Relaxed surfaces of MgSc2Zn3 (P4/mmm)

Miller indices refer to the conventional cell with roughly a = 3.3 Å, c = 9.9 Å. A slab's termination, or an adsorbate's site, needn't be the most stable one. Unless it was free, the lattice is the bulk crystal's, which may come from another functional.

A (001) slab (2 Mg, 4 Sc and 6 Zn atoms), relaxed in r2SCAN with the first 6 atoms held:
12
Lattice="3.3022 0 0 0 3.3022 0 0 0 33.1473" pbc="T T F"
Zn 1.651 1.651 12.426
Sc 0 0 14.089
Zn 1.651 1.651 15.746
Mg 0 0 17.402
Zn 1.651 1.651 19.058
Sc 0 0 20.714
Mg 0 0 7.484
Zn 1.651 1.651 9.049
Sc 0 0 10.768
Zn 1.651 1.651 22.421
Sc 0 0 24.126
Zn 1.651 1.651 25.78

A (001) slab (4 Mg, 8 Sc and 12 Zn atoms), relaxed in r2SCAN:
24
Lattice="3.3022 0 0 0 6.6043 0 0 0 34.8034" pbc="T T F"
Mg 0 0 7.69
Zn 1.651 1.899 9.029
Zn 1.651 4.705 9.029
Sc 0 0 10.699
Sc 0 3.302 10.749
Zn 1.651 1.6 12.406
Zn 1.651 5.005 12.406
Sc 0 0 14.099
Sc 0 3.302 14.083
Zn 1.651 1.674 15.757
Zn 1.651 4.93 15.757
Mg 0 0 17.385
Mg 0 3.302 17.418
Zn 1.651 1.628 19.047
Zn 1.651 4.977 19.047
Sc 0 0 20.72
Sc 0 3.302 20.705
Zn 1.651 1.702 22.398
Zn 1.651 4.902 22.398
Sc 0 0 24.054
Sc 0 3.302 24.104
Zn 1.651 1.403 25.774
Zn 1.651 5.201 25.774
Mg 0 3.302 27.114

A (110) slab (5 Mg, 10 Sc and 15 Zn atoms), relaxed in r2SCAN:
30
Lattice="4.67 0 0 0 9.9517 0 0 0 24.2399" pbc="T T F"
Mg 2.335 0 7.442
Sc 2.335 3.313 7.391
Zn 0 4.976 7.428
Sc 2.335 6.638 7.391
Zn 0 1.546 7.594
Zn 0 8.406 7.594
Zn 2.335 1.667 9.742
Zn 2.335 4.976 9.736
Zn 2.335 8.285 9.742
Sc 0 3.317 9.75
Sc 0 6.635 9.75
Mg 0 0 9.933
Mg 2.335 0 12.12
Zn 0 1.721 12.12
Sc 2.335 3.335 12.12
Zn 0 4.976 12.12
Sc 2.335 6.617 12.12
Zn 0 8.23 12.12
Mg 0 0 14.307
Zn 2.335 1.667 14.498
Sc 0 3.317 14.49
Zn 2.335 4.976 14.504
Sc 0 6.635 14.49
Zn 2.335 8.285 14.498
Zn 0 1.546 16.646
Zn 0 8.406 16.646
Mg 2.335 0 16.798
Sc 2.335 3.313 16.849
Zn 0 4.976 16.812
Sc 2.335 6.638 16.849

A (103) slab (5 Mg, 10 Sc and 15 Zn atoms), relaxed in r2SCAN:
30
Lattice="3.3022 0 0 0 14.0419 0 0 0 24.2679" pbc="T T F"
Sc 0 2.346 7.415
Sc 0 7.017 7.36
Zn 1.651 4.663 7.508
Zn 1.651 9.275 7.541
Mg 0 11.605 7.508
Zn 1.651 13.981 7.473
Zn 1.651 2.378 9.738
Zn 1.651 7.072 9.714
Sc 0 0.031 9.769
Sc 0 4.722 9.815
Zn 1.651 11.721 9.818
Mg 0 9.378 9.86
Zn 1.651 0.032 12.134
Sc 0 2.358 12.104
Zn 1.651 4.714 12.11
Mg 0 7.053 12.134
Zn 1.651 9.391 12.158
Sc 0 11.748 12.164
Mg 0 4.728 14.408
Sc 0 0.033 14.499
Zn 1.651 2.385 14.45
Sc 0 9.384 14.453
Zn 1.651 11.728 14.529
Zn 1.651 7.034 14.554
Zn 1.651 4.83 16.727
Zn 1.651 0.125 16.795
Mg 0 2.501 16.76
Zn 1.651 9.443 16.76
Sc 0 7.089 16.908
Sc 0 11.76 16.853

A (102) slab (10 Mg, 20 Sc and 30 Zn atoms), relaxed in r2SCAN:
60
Lattice="3.3022 0 0 0 23.8876 0 0 0 28.657" pbc="T T F"
Zn 1.651 3.381 7.581
Sc 0 12.641 7.938
Sc 0 0.974 8.042
Zn 1.651 10.418 8.412
Zn 1.651 22.519 8.48
Mg 0 8.141 8.747
Mg 0 20.207 8.913
Zn 1.651 5.824 9.031
Zn 1.651 17.981 9.446
Sc 0 15.71 9.603
Sc 0 3.661 9.762
Zn 1.651 13.429 10.058
Zn 1.651 1.397 10.317
Sc 0 11.084 10.652
Sc 0 23.002 10.739
Zn 1.651 8.774 10.995
Zn 1.651 20.694 11.163
Mg 0 6.441 11.463
Mg 0 18.434 11.704
Zn 1.651 16.136 11.927
Zn 1.651 4.17 12.076
Sc 0 13.846 12.4
Sc 0 1.88 12.603
Zn 1.651 11.563 12.934
Zn 1.651 23.489 13.055
Sc 0 9.223 13.292
Sc 0 21.187 13.455
Zn 1.651 6.896 13.77
Zn 1.651 18.891 13.979
Mg 0 4.64 14.329
Mg 0 16.584 14.329
Zn 1.651 14.277 14.678
Zn 1.651 2.384 14.887
Sc 0 11.981 15.202
Sc 0 0.057 15.365
Zn 1.651 9.679 15.602
Zn 1.651 21.605 15.723
Sc 0 7.4 16.054
Sc 0 19.321 16.257
Zn 1.651 5.11 16.581
Zn 1.651 17.031 16.73
Mg 0 14.734 16.953
Mg 0 2.839 17.195
Zn 1.651 12.474 17.494
Zn 1.651 0.507 17.662
Sc 0 10.166 17.918
Sc 0 22.084 18.005
Zn 1.651 7.884 18.34
Zn 1.651 19.738 18.599
Sc 0 5.619 18.895
Sc 0 17.457 19.054
Zn 1.651 15.187 19.211
Zn 1.651 3.456 19.627
Mg 0 12.961 19.744
Mg 0 1.139 19.91
Zn 1.651 10.648 20.177
Zn 1.651 22.75 20.245
Sc 0 8.306 20.615
Sc 0 20.526 20.719
Zn 1.651 5.899 21.076

A (111) slab (10 Mg, 20 Sc and 30 Zn atoms), relaxed in r2SCAN:
60
Lattice="9.3399 0 0 2.335 10.222 0 0 0 26.2662" pbc="T T F"
Mg 0.004 0.009 7.649
Zn 2.328 1.521 7.982
Zn 7.053 1.604 7.99
Sc 4.646 3.305 8.128
Sc 9.397 3.21 8.152
Zn 7.027 4.733 8.602
Zn 2.348 4.92 8.633
Sc 4.729 6.509 8.85
Sc 9.304 6.484 8.897
Zn 2.339 7.962 9.29
Zn 4.667 0.872 9.541
Zn 7.015 8.177 9.47
Mg 4.593 9.62 9.791
Mg 9.426 9.644 9.766
Zn 9.358 1.213 10.206
Sc 2.447 2.64 10.449
Sc 6.893 2.608 10.485
Zn 9.335 4.216 10.799
Zn 4.671 4.38 10.76
Sc 2.288 5.924 11.235
Sc 7.046 5.921 11.191
Zn 4.678 7.47 11.587
Zn 9.316 7.545 11.587
Mg 2.341 9.155 12.021
Mg 6.986 9.269 12.007
Zn 2.261 0.586 12.418
Zn 7.058 0.529 12.465
Sc 4.668 2.175 12.725
Sc 9.334 2.218 12.817
Zn 2.335 3.778 13.133
Zn 7.005 3.778 13.133
Sc 4.676 5.338 13.449
Sc 9.342 5.38 13.541
Zn 2.409 6.969 13.848
Zn 6.952 7.026 13.801
Mg 4.664 8.622 14.245
Mg 9.359 8.508 14.26
Zn 4.694 0.01 14.679
Zn 9.332 0.085 14.679
Sc 2.382 1.631 15.031
Sc 6.964 1.634 15.075
Zn 9.339 3.175 15.506
Zn 4.675 3.339 15.467
Sc 2.223 4.915 15.817
Sc 7.117 4.948 15.781
Zn 4.652 6.343 16.06
Mg 6.919 8.133 16.5
Mg 2.412 8.157 16.475
Zn 9.343 6.683 16.725
Zn 9.33 9.6 16.796
Zn 4.666 9.815 16.976
Sc 9.281 1.046 17.416
Sc 4.706 1.071 17.369
Zn 2.322 2.636 17.633
Zn 6.983 2.822 17.664
Sc 9.364 4.25 18.138
Sc 4.613 4.345 18.114
Zn 2.342 6.034 18.284
Zn 6.957 5.951 18.276
Mg 4.666 7.546 18.617

A (113) slab (12 Mg, 24 Sc and 36 Zn atoms), relaxed in r2SCAN:
72
Lattice="9.3399 0 0 2.335 12.1699 0 0 0 26.3592" pbc="T T F"
Zn 2.396 12 7.728
Zn 6.944 12.059 7.719
Zn 7.01 4.278 7.775
Sc 7.022 1.462 8.367
Sc 2.315 1.598 8.425
Sc 4.511 5.465 8.417
Sc 9.499 5.468 8.429
Mg 2.341 9.339 8.606
Mg 7.002 9.369 8.591
Zn 4.673 11.028 9.038
Zn 9.34 10.95 9.128
Zn 4.717 2.799 9.191
Zn 9.287 2.828 9.233
Zn 6.997 6.674 9.252
Zn 2.342 6.782 9.564
Sc 4.671 0.028 10.266
Sc 9.34 0.015 10.28
Sc 2.344 4.1 10.329
Mg 4.726 8.209 10.253
Mg 9.285 8.185 10.256
Sc 6.986 4.109 10.388
Zn 7.009 1.366 11.234
Zn 4.644 5.547 11.179
Zn 9.355 5.518 11.213
Zn 2.333 1.344 11.297
Zn 2.321 9.356 11.401
Zn 7.021 9.494 11.437
Sc 4.661 2.738 12.16
Sc 9.349 2.752 12.151
Sc 4.639 10.848 12.175
Sc 9.37 10.866 12.209
Mg 7.013 6.775 12.254
Mg 2.318 6.747 12.36
Zn 4.673 8.198 13.111
Zn 9.33 8.208 13.095
Zn 6.985 12.155 13.15
Zn 0.02 0.088 13.209
Zn 2.332 4.045 13.248
Zn 7.015 4.036 13.264
Mg 4.687 5.497 13.999
Sc 6.974 1.378 14.15
Mg 9.332 5.469 14.105
Sc 2.366 1.396 14.185
Sc 2.344 9.506 14.199
Sc 6.996 9.491 14.208
Zn 9.324 2.749 14.922
Zn 4.684 2.888 14.958
Zn 6.99 6.726 15.146
Zn 4.672 10.9 15.063
Zn 9.336 10.878 15.125
Zn 2.361 6.697 15.181
Sc 4.661 8.144 16.031
Sc 9.359 8.135 15.972
Sc 9.339 0.045 16.093
Sc 4.67 0.059 16.079
Mg 2.279 4.034 16.106
Mg 7.06 4.058 16.103
Zn 4.663 5.462 16.796
Zn 9.347 5.57 17.108
Zn 7.058 9.416 17.126
Zn 7.005 1.294 17.232
Zn 2.288 9.445 17.168
Zn 2.332 1.215 17.321
Mg 4.664 2.905 17.753
Mg 9.343 2.875 17.769
Sc 2.494 6.779 17.942
Sc 6.846 6.775 17.931
Sc 4.69 10.645 17.934
Sc 9.323 10.782 17.992
Zn 0.061 0.185 18.64
Zn 4.609 0.243 18.631
Zn 9.335 7.966 18.584

A (112) slab (5 Mg, 10 Sc and 15 Zn atoms), relaxed in r2SCAN:
30
Lattice="4.67 0 0 0 10.993 0 0 0 26.1758" pbc="T T F"
Zn 0 0.275 7.763
Sc 2.335 2.083 8.167
Zn 0 3.563 8.892
Mg 0 8.802 9.071
Zn 2.335 10.513 9.308
Sc 2.335 5.133 9.443
Sc 0 0.949 10.24
Zn 0 6.415 10.341
Zn 2.335 2.57 10.936
Mg 2.335 8.038 11.005
Sc 0 3.975 11.658
Zn 0 9.515 11.787
Sc 2.335 0.059 12.329
Zn 2.335 5.477 12.284
Zn 0 1.529 13.088
Mg 0 7.025 13.088
Sc 2.335 2.999 13.846
Zn 2.335 8.574 13.891
Zn 0 4.536 14.389
Sc 0 10.076 14.518
Zn 2.335 0.488 15.24
Mg 2.335 6.013 15.171
Zn 0 7.636 15.835
Sc 0 2.108 15.936
Sc 2.335 8.917 16.733
Zn 2.335 3.537 16.868
Mg 0 5.248 17.105
Zn 0 10.487 17.283
Sc 2.335 0.975 18.009
Zn 0 2.783 18.413
